Relaxed point defects in TaCu3S4 (P-43m)

Each is one defect in a periodic cell, named by the atoms that it adds and removes. Nearby atoms may have rearranged, and its site needn't be the most stable one. Unless it was free, the lattice is the bulk crystal's, which may come from another functional.

S in place of one Ta atom (Cu18S25Ta5, charge -5), loosely relaxed in r2SCAN:
48
Lattice="-5.4935 -5.4935 5.4935 -5.4935 5.4935 5.4935 -5.4935 0 -10.9871" pbc="T T T"
S -6.849 -1.51 -9.091
Cu -5.589 0.267 -9.127
S -9.586 -1.178 -6.829
S -6.775 1.466 -6.845
Ta -5.456 -0.027 -5.723
Cu -8.211 0.196 -5.571
Ta -10.952 0.102 -5.521
Cu -11.089 -3.198 -5.345
Cu -10.648 3.51 -5.001
S -6.851 -1.297 -4.386
S -4.09 1.19 -4.289
S -12.227 -1.22 -4.155
S -9.614 1.428 -4.171
S -9.493 -3.735 -3.876
Cu -5.536 -0.075 -2.932
Cu -10.861 0.053 -2.744
S -4.486 -1.693 -1.797
S -6.59 1.241 -1.375
S -9.595 4.022 -1.391
S -15.05 -1.363 -1.331
S -9.503 -1.302 -1.339
S -12.209 1.252 -1.274
Cu -5.568 -2.898 -0.162
Cu -2.38 0.717 -0.172
Ta -5.061 -0.145 -0.096
Cu -8.213 5.244 -0.053
Cu -10.838 -2.782 -0.028
Ta -10.884 -0.051 0.02
Cu -8.007 0.012 -0.044
Cu -5.453 2.648 0.019
Cu -10.911 2.702 -0.04
Cu -14.663 0.228 0.112
S -2.734 -1.418 0.233
S -6.594 -1.322 1.213
S -9.528 1.28 1.327
S -6.834 4.011 1.3
S -12.095 -1.436 1.369
S -4.113 1.444 1.387
Cu -5.421 0.035 2.695
Cu -10.833 -0.106 2.765
S -6.88 -3.557 3.85
S -12.335 1.109 4.114
S -6.838 1.253 4.064
S -9.579 -1.385 4.214
Cu -8.202 0.019 5.479
Ta -10.974 -0.116 5.555
S -9.67 1.285 6.751
Cu -11.047 0.217 9.396

S in place of one Ta atom (Cu18S25Ta5, charge -7), loosely relaxed in r2SCAN:
48
Lattice="-5.4935 -5.4935 5.4935 -5.4935 5.4935 5.4935 -5.4935 0 -10.9871" pbc="T T T"
Cu -6.185 0.293 -9.054
S -6.876 1.234 -6.946
Ta -5.474 -0.127 -5.752
Cu -8.249 -0.087 -5.635
S -6.788 -1.41 -4.381
S -4.174 1.117 -4.298
S -9.608 1.134 -4.227
S -10.239 -3.628 -4.001
Cu -5.544 -0.164 -2.895
Cu -10.942 -0.101 -2.773
S -12.211 1.393 -1.618
S -4.259 -1.509 -1.491
S -9.512 4.026 -1.458
S -6.8 1.21 -1.417
S -14.9 -1.188 -1.285
S -9.742 -1.292 -1.237
S -6.855 -4.212 -0.973
Cu -10.925 -2.888 -0.163
Cu -2.268 0.068 -0.23
Cu -10.802 2.583 -0.234
Ta -5.384 -0.066 -0.103
Cu -5.549 2.683 -0.068
Cu -8.199 -0.012 -0.003
Cu -5.426 -2.793 0.11
Ta -11.601 -0.08 0.142
Cu -8.238 5.199 0.052
Cu -14.584 0.318 0.335
S -9.751 1.115 1.25
S -1.838 -1.483 1.332
S -6.766 -1.297 1.284
S -4.196 1.353 1.254
S -6.861 3.92 1.359
S -12.153 -1.987 1.461
S -12.957 1.063 1.617
Cu -5.502 0.082 2.683
Cu -11.146 -0.182 2.851
S -7.278 -3.959 3.661
S -4.218 -1.318 4.022
S -6.819 1.318 4.125
S -9.707 -1.304 4.245
Cu -6.182 -3.22 5.405
Ta -5.53 -0.076 5.437
Cu -8.261 0.098 5.471
Cu -5.591 4.037 5.546
Ta -10.994 -0.071 5.747
S -6.961 -1.277 6.757
S -9.587 1.338 6.905
Cu -10.94 0.305 9.119

S in place of one Ta atom (Cu18S25Ta5, charge -2, atomic moments summing to 0.8 μB), loosely relaxed in r2SCAN:
48
Lattice="-5.4935 -5.4935 5.4935 -5.4935 5.4935 5.4935 -5.4935 0 -10.9871" pbc="T T T"
S -6.878 -1.367 -9.47
Cu -5.441 0.071 -8.458
S -6.806 1.358 -6.855
S -9.643 -1.35 -6.832
Cu -8.231 0.027 -5.563
Ta -5.49 0.003 -5.565
Cu -10.947 -2.954 -5.466
Ta -10.972 -0.061 -5.479
Cu -10.879 2.76 -5.415
S -6.828 -1.331 -4.228
S -4.173 1.305 -4.18
S -9.577 -4.077 -4.104
S -12.307 -1.352 -4.134
S -9.632 1.286 -4.147
Cu -5.516 -0.042 -2.774
Cu -11.032 0.021 -2.729
S -14.953 -1.389 -1.389
S -9.641 4.174 -1.383
S -9.703 -1.319 -1.316
S -4.164 -1.303 -1.336
S -6.832 1.324 -1.34
S -12.34 1.351 -1.314
Cu -10.951 2.75 -0.055
Cu -11.028 -2.742 0.037
Cu -5.471 -2.739 -0.025
Ta -11.053 0.006 0.018
Cu -8.267 -0.003 -0.007
Ta -5.48 0.011 -0.005
Cu -13.941 0.056 0.033
Cu -5.519 2.753 0.016
Cu -8.237 5.447 -0.016
Cu -2.644 0.174 0.105
S -6.825 -1.327 1.311
S -9.677 1.322 1.34
S -6.823 4.179 1.344
S -12.352 -1.323 1.362
S -4.185 1.356 1.352
Cu -10.988 -0.045 2.772
Cu -5.483 -0.035 2.752
S -6.902 -3.936 4.079
S -9.65 -1.327 4.203
S -12.306 1.314 4.176
S -6.797 1.284 4.19
S -6.157 4.78 4.855
Ta -10.977 0.012 5.541
Cu -8.223 -0.012 5.539
S -9.627 1.367 6.829
Cu -10.855 0.154 8.378

S in place of one Ta atom (Cu18S25Ta5, charge -4, atomic moments summing to 0.9 μB), loosely relaxed in r2SCAN:
48
Lattice="-5.4935 -5.4935 5.4935 -5.4935 5.4935 5.4935 -5.4935 0 -10.9871" pbc="T T T"
S -6.822 -1.436 -9.131
Cu -5.649 0.427 -8.876
S -6.742 1.424 -6.912
S -9.629 -1.287 -6.822
S -9.554 4.098 -6.767
Ta -5.429 -0.035 -5.712
Cu -8.203 0.125 -5.64
Cu -10.637 3.372 -4.955
S -6.83 -1.304 -4.397
S -4.091 1.201 -4.287
S -9.581 1.383 -4.209
S -12.25 -1.216 -4.139
S -9.537 -3.665 -3.924
Cu -5.554 -0.047 -2.922
Cu -10.857 0.065 -2.751
S -4.46 -1.65 -1.797
S -9.515 -1.307 -1.351
S -9.551 4.042 -1.387
S -6.604 1.246 -1.34
S -12.17 1.294 -1.302
Cu -5.546 -2.888 -0.191
Ta -5.09 -0.153 -0.093
Cu -2.467 0.897 -0.054
Cu -10.845 -2.784 -0.043
Ta -10.893 -0.049 0.012
Cu -8.025 -0.009 -0.038
Cu -10.855 2.701 -0.043
Cu -8.186 5.254 -0.011
Cu -5.463 2.644 0.069
S -2.649 -1.335 0.184
Cu -14.937 0.194 0.189
S -6.608 -1.35 1.204
S -12.121 -1.437 1.345
S -9.53 1.257 1.34
S -4.138 1.428 1.444
S -6.806 4.043 1.364
Cu -5.448 -0.038 2.702
Cu -10.836 -0.16 2.77
S -6.874 -3.668 3.828
S -12.311 1.098 4.121
S -6.835 1.223 4.065
S -9.585 -1.413 4.245
Cu -5.466 -3.011 5.439
Cu -8.204 0.009 5.486
Ta -5.464 0.064 5.459
Ta -10.959 -0.112 5.569
S -9.654 1.31 6.752
Cu -10.974 0.164 9.142

Cu in place of one S atom (Cu19S23Ta6, charge +1), loosely relaxed in r2SCAN:
48
Lattice="-5.4935 -5.4935 5.4935 -5.4935 5.4935 5.4935 -5.4935 0 -10.9871" pbc="T T T"
S -6.813 -1.309 -9.661
Cu -5.563 -0.106 -8.161
S -9.661 -1.321 -6.808
S -6.821 1.312 -6.807
Ta -10.98 -5.465 -5.474
Ta -10.974 0.042 -5.47
Cu -8.241 -0.017 -5.452
Cu -10.956 2.783 -5.465
Ta -5.488 0.007 -5.441
S -6.831 -1.332 -4.113
S -9.634 1.352 -4.127
S -4.16 1.354 -4.124
Cu -9.519 -4.003 -4.014
Cu -10.959 -0.022 -2.73
Cu -5.483 0.008 -2.71
S -9.621 -1.34 -1.322
S -4.145 -1.318 -1.308
S -12.312 1.313 -1.309
S -6.811 1.349 -1.308
S -9.649 4.175 -1.299
Cu -13.673 -0.097 -0.059
Cu -8.238 -5.454 0.03
Cu -10.981 -2.748 0.007
Cu -5.487 -2.735 0.015
Ta -10.95 0.004 0.02
Cu -8.219 0.014 0.016
Ta -5.485 0.012 0.028
Cu -2.747 0.015 0.024
Cu -11.002 2.746 0.029
Cu -5.465 2.764 0.016
S -9.632 1.35 1.342
S -6.831 4.172 1.343
S -12.305 -1.315 1.351
S -6.826 -1.325 1.356
S -4.156 1.344 1.365
Cu -10.962 0.027 2.761
Cu -5.516 0.011 2.772
S -6.829 -4.17 4.183
S -9.634 -1.302 4.173
S -12.324 1.354 4.164
S -6.802 1.384 4.186
Cu -5.57 -2.681 5.421
Ta -10.989 0.016 5.503
Cu -8.234 0.054 5.491
S -6.823 -1.316 6.824
S -9.661 1.344 6.847
Cu -11.012 0.004 8.253
S -9.678 -1.299 9.663

Cu in place of one S atom (Cu19S23Ta6, charge -1), loosely relaxed in r2SCAN:
48
Lattice="-5.4935 -5.4935 5.4935 -5.4935 5.4935 5.4935 -5.4935 0 -10.9871" pbc="T T T"
Ta -5.492 -0.002 -10.823
Cu -5.45 -0.007 -8.189
S -6.755 1.34 -6.797
S -9.66 4.168 -6.726
Cu -10.324 -3.025 -5.993
Ta -10.974 -0.048 -5.504
Cu -8.217 0.069 -5.491
Ta -5.487 -0.009 -5.433
Cu -2.752 -0.006 -5.415
S -9.665 1.321 -4.186
S -6.848 -1.353 -4.134
S -12.279 -1.331 -4.136
S -4.159 1.323 -4.077
Cu -9.533 -4.048 -3.928
Cu -10.938 -0.018 -2.759
Cu -5.536 -0.015 -2.701
S -12.165 1.448 -1.431
S -9.681 -1.345 -1.29
S -4.196 -1.341 -1.296
S -6.858 1.337 -1.304
S -9.626 4.191 -1.297
Cu -14.045 0.711 -0.54
Cu -5.53 -2.744 0.047
Cu -2.743 -0.086 0.049
Ta -11.057 0.004 0.009
Cu -8.285 -0.006 0.022
Ta -5.512 0.015 0.024
Cu -10.91 2.752 0.027
Cu -5.527 2.756 0.043
Cu -10.985 -2.738 0.106
S -4.167 1.357 1.327
S -12.323 -1.319 1.376
S -6.852 -1.3 1.372
S -9.683 1.293 1.363
S -6.833 4.167 1.406
Cu -5.509 0.082 2.748
Cu -10.985 -0.066 2.786
S -4.055 -1.181 4.044
S -9.647 -1.326 4.241
S -12.332 1.308 4.205
S -6.854 1.303 4.201
S -6.836 -4.18 4.267
Cu -5.579 2.743 5.521
Ta -10.997 0.002 5.559
Cu -8.235 0.007 5.605
S -9.681 1.346 6.885
S -6.92 4.057 6.902
Cu -10.988 0.001 8.352

Cu in place of one S atom (Cu19S23Ta6, charge -3), loosely relaxed in r2SCAN:
48
Lattice="-5.4935 -5.4935 5.4935 -5.4935 5.4935 5.4935 -5.4935 0 -10.9871" pbc="T T T"
S -6.838 -1.273 -9.637
Cu -5.399 0.087 -8.213
S -9.693 -1.258 -6.779
S -6.804 1.314 -6.796
Ta -5.53 -0.056 -5.457
Ta -10.843 -5.29 -5.354
Cu -10.896 -2.665 -5.365
Cu -8.263 0.05 -5.435
S -12.303 -1.257 -4.166
S -6.885 -1.387 -4.109
S -4.152 1.275 -4.136
S -9.663 1.411 -4.144
Cu -9.424 -3.912 -3.92
Cu -5.494 -0.06 -2.715
Cu -10.96 0.053 -2.743
S -9.616 -1.385 -1.377
S -4.149 -1.368 -1.32
S -12.314 1.318 -1.268
S -6.808 1.295 -1.319
S -9.688 4.141 -1.337
Cu -2.681 -0.008 -0.062
Cu -10.966 -2.787 0.024
Cu -5.506 -2.777 -0.006
Ta -10.957 -0.054 -0.017
Cu -8.213 -0.053 -0.01
Ta -5.456 -0.021 0.019
Cu -10.966 2.709 0.039
Cu -5.483 2.722 0.018
Cu -8.264 5.442 -0.015
Cu -13.707 0.081 0.119
S -12.317 -1.346 1.327
S -9.619 1.278 1.344
S -4.127 1.332 1.322
S -6.843 4.137 1.34
S -6.8 -1.343 1.353
Cu -10.981 -0.055 2.747
Cu -5.498 0.068 2.753
S -6.853 -4.123 4.137
S -12.349 1.291 4.142
S -6.895 1.397 4.105
S -9.642 -1.337 4.183
Cu -5.575 2.886 5.441
Ta -11.006 -0.016 5.509
Cu -8.255 0.065 5.506
Ta -5.527 0.126 5.488
S -9.699 1.317 6.849
Cu -11.078 -0.045 8.311
S -9.666 -1.301 9.645

Cu in place of one S atom (Cu19S23Ta6, charge -2, atomic moments summing to 0.6 μB), loosely relaxed in r2SCAN:
48
Lattice="-5.4935 -5.4935 5.4935 -5.4935 5.4935 5.4935 -5.4935 0 -10.9871" pbc="T T T"
Cu -5.439 0.051 -8.194
S -6.762 1.34 -6.785
S -9.641 4.153 -6.773
Cu -10.319 -2.991 -5.952
Cu -8.225 0.067 -5.5
Ta -5.492 -0.022 -5.439
Ta -10.901 -5.456 -5.331
S -9.66 1.327 -4.194
S -6.863 -1.357 -4.134
S -12.3 -1.318 -4.137
S -4.135 1.28 -4.085
S -12.366 4.099 -4.089
Cu -9.47 -4.017 -3.917
Cu -10.952 0 -2.768
Cu -5.531 -0.043 -2.701
S -12.159 1.486 -1.495
S -9.738 -1.338 -1.289
S -4.19 -1.347 -1.283
S -6.86 1.325 -1.308
S -9.645 4.183 -1.312
Cu -13.961 0.748 -0.467
Cu -2.718 -0.058 0.042
Ta -11.16 -0.007 0.029
Cu -8.326 -0.007 0.012
Ta -5.518 0.006 0.028
Cu -10.943 2.747 0.008
Cu -5.524 2.747 0.04
Cu -10.961 -2.765 0.126
Cu -5.532 -2.74 0.056
Cu -8.235 5.442 0.055
S -4.172 1.349 1.327
S -6.875 -1.298 1.372
S -9.74 1.285 1.357
S -6.826 4.15 1.406
S -12.279 -1.432 1.45
Cu -5.53 0.093 2.749
Cu -11.002 -0.079 2.802
S -4.067 -1.174 4.031
S -6.825 -4.185 4.233
S -9.651 -1.327 4.241
S -12.34 1.311 4.217
S -6.87 1.316 4.2
Ta -5.489 -0.042 5.483
Cu -5.562 2.758 5.499
Ta -10.995 0.001 5.569
Cu -8.241 0.01 5.603
S -9.681 1.354 6.889
Cu -10.98 -0.015 8.349

Cu in place of one Ta atom (Cu19S24Ta5, charge -4), loosely relaxed in r2SCAN:
48
Lattice="-5.4935 -5.4935 5.4935 -5.4935 5.4935 5.4935 -5.4935 0 -10.9871" pbc="T T T"
Cu -5.492 0.012 -8.429
S -6.829 1.37 -6.857
Ta -5.496 -0.004 -5.61
Cu -8.25 0.058 -5.546
S -6.831 -1.326 -4.251
S -12.301 -1.307 -4.154
S -4.165 1.282 -4.205
S -9.652 1.356 -4.175
S -9.563 -4.061 -4.081
Cu -5.494 -0.07 -2.803
Cu -10.999 0.06 -2.738
S -15.056 -1.403 -1.412
S -4.132 -1.343 -1.377
S -9.638 4.145 -1.404
S -9.71 -1.31 -1.315
S -12.337 1.345 -1.318
S -6.806 1.308 -1.345
Cu -10.951 2.74 -0.064
Cu -11.03 -2.749 0.037
Cu -5.451 -2.749 -0.037
Cu -13.894 -0.005 0.015
Ta -11.071 -0.002 0.03
Cu -8.245 -0.015 -0.003
Ta -5.417 -0.002 -0.028
Cu -2.581 0.006 -0.013
Cu -8.241 5.381 -0.002
Cu -5.527 2.74 0.062
S -6.78 -1.309 1.313
S -9.676 1.309 1.344
S -4.139 1.342 1.312
S -12.349 -1.35 1.382
S -1.429 -1.405 1.414
S -6.849 4.135 1.397
Cu -5.479 0.058 2.736
Cu -10.988 -0.07 2.805
S -6.919 -4.06 4.071
S -4.183 -1.307 4.152
S -12.314 1.284 4.205
S -6.824 1.357 4.166
S -9.65 -1.325 4.251
Cu -5.495 -5.467 5.496
Cu -5.498 -2.866 5.492
Ta -5.495 0.019 5.492
Cu -8.232 0.059 5.537
Cu -5.494 2.921 5.494
Ta -10.988 -0.004 5.613
S -9.648 1.369 6.853
Cu -10.985 0.013 8.426

Cu in place of one Ta atom (Cu19S24Ta5, charge -3, atomic moments summing to 0.8 μB), loosely relaxed in r2SCAN:
48
Lattice="-5.4935 -5.4935 5.4935 -5.4935 5.4935 5.4935 -5.4935 0 -10.9871" pbc="T T T"
Cu -5.487 0.011 -8.369
S -6.825 1.357 -6.845
Ta -5.497 -0.001 -5.566
Cu -10.954 -2.842 -5.52
Cu -8.245 0.051 -5.524
Cu -10.97 2.88 -5.506
S -12.298 -1.318 -4.168
S -6.834 -1.337 -4.224
S -4.174 1.302 -4.179
S -9.657 1.352 -4.17
S -9.599 -4.112 -4.096
Cu -5.503 -0.058 -2.782
Cu -10.999 0.037 -2.744
S -4.14 -1.327 -1.358
S -9.639 4.161 -1.375
S -9.702 -1.319 -1.317
S -12.34 1.34 -1.324
S -6.819 1.314 -1.34
Cu -10.961 2.739 -0.053
Cu -5.455 -2.75 -0.027
Cu -11.03 -2.748 0.036
Cu -13.844 0.008 -0.014
Ta -11.057 -0.002 0.022
Cu -8.254 -0.012 -0.003
Ta -5.451 -0.002 -0.015
Cu -2.638 0.009 -0.004
Cu -8.244 5.43 0.009
Cu -5.527 2.74 0.055
S -6.805 -1.325 1.315
S -1.338 -1.313 1.331
S -9.677 1.311 1.343
S -4.163 1.335 1.326
S -12.349 -1.338 1.369
S -6.85 4.149 1.379
Cu -5.502 0.03 2.743
Cu -10.987 -0.063 2.792
S -6.897 -4.11 4.122
S -9.65 -1.331 4.235
S -4.17 -1.309 4.153
S -12.312 1.299 4.193
S -6.822 1.354 4.169
Ta -5.493 0.014 5.492
Cu -8.235 0.051 5.531
Ta -10.99 -0.002 5.583
S -9.657 1.354 6.86
Cu -10.983 0.013 8.367
S -9.578 -1.397 9.578
Cu -10.955 0.024 10.957

Ta in place of one S atom (Cu18S23Ta7, charge +1), loosely relaxed in r2SCAN:
48
Lattice="-5.4935 -5.4935 5.4935 -5.4935 5.4935 5.4935 -5.4935 0 -10.9871" pbc="T T T"
S -6.713 -1.211 -9.571
Cu -5.36 0.399 -8.273
S -6.885 1.299 -6.709
Ta -5.533 -0.087 -5.474
Ta -10.97 0.017 -5.461
Ta -10.966 -5.259 -5.438
Cu -8.268 -0.116 -5.371
Cu -10.874 2.863 -5.414
S -6.843 -1.538 -4.179
S -11.968 -1.645 -4.094
S -4.223 1.215 -4.108
S -9.609 1.312 -4.124
Ta -9.852 -3.079 -4.002
Cu -10.817 -0.145 -2.76
Cu -5.517 -0.176 -2.735
S -12.205 1.293 -1.435
S -9.651 4.253 -1.411
S -9.658 -1.547 -1.323
S -4.167 -1.458 -1.305
S -6.829 1.194 -1.341
S -15.067 -1.159 -1.191
Cu -10.871 2.683 -0.133
Cu -5.496 -2.842 0.038
Cu -2.736 -0.158 0.009
Ta -11.007 -0.088 -0.032
Cu -8.245 -0.146 -0.013
Ta -5.485 -0.098 0.006
Cu -5.493 2.654 -0.028
Cu -8.258 5.442 0.032
Cu -11.087 -2.812 0.15
Cu -13.882 0.69 0.061
S -12.398 -1.255 1.345
S -9.631 1.237 1.258
S -4.157 1.26 1.304
S -6.832 4.036 1.329
S -6.818 -1.394 1.374
Cu -10.996 -0.03 2.733
Cu -5.53 0.019 2.761
S -6.993 -4.361 3.985
S -9.649 -1.366 4.114
S -4.163 -1.321 4.152
S -12.345 1.28 4.182
S -6.722 1.426 4.207
Cu -5.853 -2.653 4.829
Cu -8.343 0.236 5.165
Ta -11.009 -0.094 5.503
S -9.639 1.239 6.815
Cu -10.984 -0.165 8.264

Ta in place of one S atom (Cu18S23Ta7, charge +3, atomic moments summing to 1.4 μB), loosely relaxed in r2SCAN:
48
Lattice="-5.4935 -5.4935 5.4935 -5.4935 5.4935 5.4935 -5.4935 0 -10.9871" pbc="T T T"
Cu -5.322 -0.193 -8.327
S -6.844 1.256 -6.902
Cu -10.701 -2.872 -5.717
Ta -5.439 -0.099 -5.538
Cu -8.261 -0.209 -5.385
S -6.762 -1.428 -4.195
S -9.653 1.256 -4.222
S -4.152 1.257 -4.217
Cu -9.091 -4.202 -4.088
Ta -11.034 -2.961 -3.016
Cu -5.455 -0.073 -2.802
Cu -11.032 -0.009 -2.821
S -9.725 -1.531 -1.55
S -4.072 -1.384 -1.422
S -15.09 -1.347 -1.358
S -12.282 1.278 -1.356
S -6.762 1.299 -1.369
S -9.593 4.066 -1.356
Cu -5.442 -2.796 -0.118
Ta -11.015 -0.083 -0.058
Ta -5.392 -0.053 -0.079
Cu -2.635 -0.052 -0.095
Cu -10.949 2.65 -0.091
Cu -11.005 -2.833 -0.011
Ta -16.344 -0.032 -0.024
Cu -5.433 2.698 -0.023
Cu -8.218 5.432 -0.033
Cu -8.06 0.23 0.211
S -12.28 -1.39 1.284
S -6.752 -1.352 1.276
S -9.692 1.256 1.285
S -4.055 1.29 1.254
S -6.802 4.109 1.298
Cu -10.975 -0.103 2.682
Cu -5.424 0.007 2.659
S -6.698 -4.241 4.103
S -9.627 -1.374 4.107
S -4.097 -1.328 4.058
S -12.325 1.272 4.082
S -6.762 1.297 4.081
Cu -8.269 0.08 5.291
Ta -10.983 -0.051 5.439
Ta -5.471 -0.048 5.404
Cu -5.431 2.707 5.365
S -9.632 1.301 6.741
S -6.731 4.097 6.718
S -6.914 -1.349 6.787
Cu -10.925 -0.107 8.197

Ta in place of one S atom (Cu18S23Ta7, charge +5), loosely relaxed in r2SCAN:
48
Lattice="-5.4935 -5.4935 5.4935 -5.4935 5.4935 5.4935 -5.4935 0 -10.9871" pbc="T T T"
Cu -5.958 -0.173 -8.037
S -9.634 -1.343 -6.777
S -7.018 1.357 -6.701
Ta -10.896 -5.364 -5.562
Cu -2.969 -0.002 -5.591
Cu -8.405 0.021 -5.402
Ta -5.702 -0.012 -5.383
Cu -10.078 -2.919 -4.96
S -11.978 -1.813 -4.074
S -9.834 1.219 -4.062
S -4.29 1.308 -4.146
S -7.009 -1.492 -3.991
Cu -10.574 -0.572 -2.846
Cu -5.485 -0.041 -2.676
S -7.213 -4.158 -1.718
S -4.097 -1.263 -1.284
S -6.873 1.315 -1.341
S -9.913 4.156 -1.29
S -9.574 -1.481 -1.13
S -12.508 1.57 -1.07
Cu -13.636 -0.398 -0.756
Ta -10.93 0.063 -0.076
Cu -5.609 2.859 -0.056
Cu -11.036 -2.783 -0.019
Ta -5.474 0.08 0.031
Cu -2.712 0.185 -0.023
Cu -8.185 -0.064 0.063
Cu -5.186 -2.568 0.245
Cu -10.924 2.761 0.22
S -1.312 -1.189 1.218
S -12.597 -1.001 1.231
S -6.996 4.25 1.181
S -9.56 1.293 1.321
S -4.183 1.486 1.313
Ta -13.263 1.584 1.31
S -6.736 -1.307 1.398
Cu -11.068 0.12 2.612
Cu -5.423 0.066 2.784
S -9.877 -1.223 4.031
S -4.419 4.057 4.001
S -6.77 -4.143 4.116
S -6.827 1.287 4.169
Cu -8.518 0.248 5.11
Ta -11.224 0.128 5.338
Ta -5.617 -0.16 5.539
Cu -5.601 2.733 5.513
S -9.744 1.218 6.758
Cu -11.184 -0.052 8.151

Ta in place of one S atom (Cu18S23Ta7, charge -1, atomic moments summing to 1.4 μB), loosely relaxed in r2SCAN:
48
Lattice="-5.4935 -5.4935 5.4935 -5.4935 5.4935 5.4935 -5.4935 0 -10.9871" pbc="T T T"
S -6.777 -1.255 -9.609
Cu -5.369 0.123 -8.193
S -6.829 1.276 -6.772
Cu -10.958 -2.647 -5.487
Ta -5.548 -0.107 -5.462
Cu -8.284 0.01 -5.436
Ta -10.812 -5.256 -5.315
S -9.661 1.403 -4.159
S -6.909 -1.467 -4.143
S -4.204 1.222 -4.129
Ta -9.297 -3.622 -3.773
Cu -10.932 -0.006 -2.777
Cu -5.541 -0.115 -2.729
S -9.624 -1.46 -1.404
S -4.125 -1.342 -1.315
S -15.106 -1.236 -1.291
S -12.259 1.278 -1.318
S -6.817 1.292 -1.336
S -9.664 4.125 -1.306
Cu -11.002 -2.841 0.039
Cu -5.486 -2.75 -0.013
Ta -10.95 -0.109 -0.041
Cu -8.205 -0.087 -0.04
Ta -5.446 0 0.009
Cu -2.661 0.003 0.001
Cu -10.938 2.655 0.002
Cu -5.485 2.741 0.013
Cu -8.262 5.425 0.034
Cu -13.688 0.147 0.144
S -12.305 -1.363 1.327
S -6.792 -1.324 1.346
S -9.623 1.223 1.307
S -4.135 1.358 1.32
S -6.812 4.149 1.369
Cu -10.991 -0.052 2.743
Cu -5.517 0.104 2.741
S -4.198 -1.218 4.141
S -12.363 1.305 4.148
S -6.862 1.449 4.14
S -6.819 -4.123 4.178
S -9.655 -1.312 4.191
Ta -11.011 0.002 5.519
Cu -8.265 0.09 5.475
Ta -5.527 0.122 5.469
Cu -5.509 2.905 5.467
S -6.834 -1.244 6.788
S -9.692 1.347 6.831
Cu -11.012 0.001 8.315

Ta in place of one S atom (Cu18S23Ta7, charge -3, atomic moments summing to 1.3 μB), loosely relaxed in r2SCAN:
48
Lattice="-5.4935 -5.4935 5.4935 -5.4935 5.4935 5.4935 -5.4935 0 -10.9871" pbc="T T T"
S -6.758 -1.221 -9.599
Cu -5.293 0.065 -8.137
S -6.843 1.242 -6.774
Cu -10.903 -2.573 -5.357
Ta -5.577 -0.145 -5.443
Cu -8.299 0.005 -5.422
Ta -10.745 -5.198 -5.254
S -9.666 1.418 -4.165
S -6.961 -1.515 -4.11
S -4.192 1.216 -4.148
Ta -9.24 -3.665 -3.701
Cu -10.922 0.01 -2.793
Cu -5.539 -0.101 -2.735
S -9.611 -1.535 -1.494
S -4.113 -1.335 -1.338
S -15.085 -1.201 -1.272
S -12.256 1.249 -1.304
S -6.821 1.297 -1.345
S -9.679 4.035 -1.255
Cu -5.513 -2.739 -0.077
Ta -10.911 -0.159 -0.078
Cu -8.198 -0.105 -0.09
Cu -10.951 -2.873 -0.044
Ta -5.433 0.008 -0.001
Cu -2.63 0.031 -0.014
Cu -5.497 2.756 0.035
Cu -8.291 5.419 -0.002
Cu -10.984 2.613 0.068
Cu -13.612 0.113 0.233
S -12.251 -1.445 1.313
S -6.801 -1.335 1.311
S -9.605 1.188 1.308
S -4.136 1.373 1.315
S -6.827 4.16 1.382
Cu -11.008 -0.057 2.718
Cu -5.538 0.111 2.722
S -4.231 -1.192 4.14
S -12.417 1.294 4.085
S -6.893 1.482 4.101
S -6.769 -4.055 4.223
S -9.676 -1.313 4.198
Ta -11.054 0.021 5.498
Cu -8.309 0.137 5.461
Ta -5.556 0.16 5.46
Cu -5.511 2.937 5.457
S -6.892 -1.172 6.788
S -9.742 1.395 6.808
Cu -11.019 0.019 8.336

Ta in place of one S atom (Cu18S23Ta7, charge +2, atomic moments summing to 0.7 μB), loosely relaxed in r2SCAN:
48
Lattice="-5.4935 -5.4935 5.4935 -5.4935 5.4935 5.4935 -5.4935 0 -10.9871" pbc="T T T"
Cu -5.266 -0.131 -8.322
S -6.83 1.259 -6.891
Cu -10.675 -2.842 -5.659
Cu -8.257 -0.181 -5.455
Ta -5.436 -0.11 -5.547
S -6.79 -1.424 -4.217
S -4.136 1.23 -4.211
S -9.644 1.278 -4.243
Cu -9.09 -4.192 -4.123
Ta -11 -2.986 -3.037
Cu -5.462 -0.095 -2.806
Cu -11.015 0.008 -2.83
S -9.715 -1.526 -1.547
S -4.079 -1.396 -1.415
S -12.282 1.279 -1.369
S -6.772 1.279 -1.384
S -9.593 4.042 -1.351
S -15.098 -1.302 -1.309
Cu -5.442 -2.81 -0.097
Ta -11.027 -0.097 -0.068
Ta -5.402 -0.062 -0.077
Cu -2.645 -0.051 -0.105
Cu -10.951 2.645 -0.09
Cu -10.988 -2.848 -0.005
Ta -16.371 0.027 0.019
Cu -5.444 2.684 -0.036
Cu -8.205 5.401 -0.035
Cu -8.088 0.172 0.163
S -12.278 -1.417 1.287
S -6.763 -1.363 1.275
S -9.686 1.237 1.272
S -4.075 1.288 1.251
S -6.786 4.091 1.306
Cu -10.974 -0.116 2.679
Cu -5.451 0.017 2.662
S -4.116 -1.313 4.022
S -6.716 -4.207 4.096
S -9.626 -1.382 4.105
S -12.313 1.255 4.094
S -6.774 1.315 4.087
Cu -8.258 0.06 5.302
Ta -5.465 -0.037 5.396
Cu -5.456 2.75 5.398
Ta -10.971 -0.063 5.451
S -6.888 -1.343 6.784
S -9.626 1.286 6.754
S -6.756 4.121 6.756
Cu -10.929 -0.093 8.221
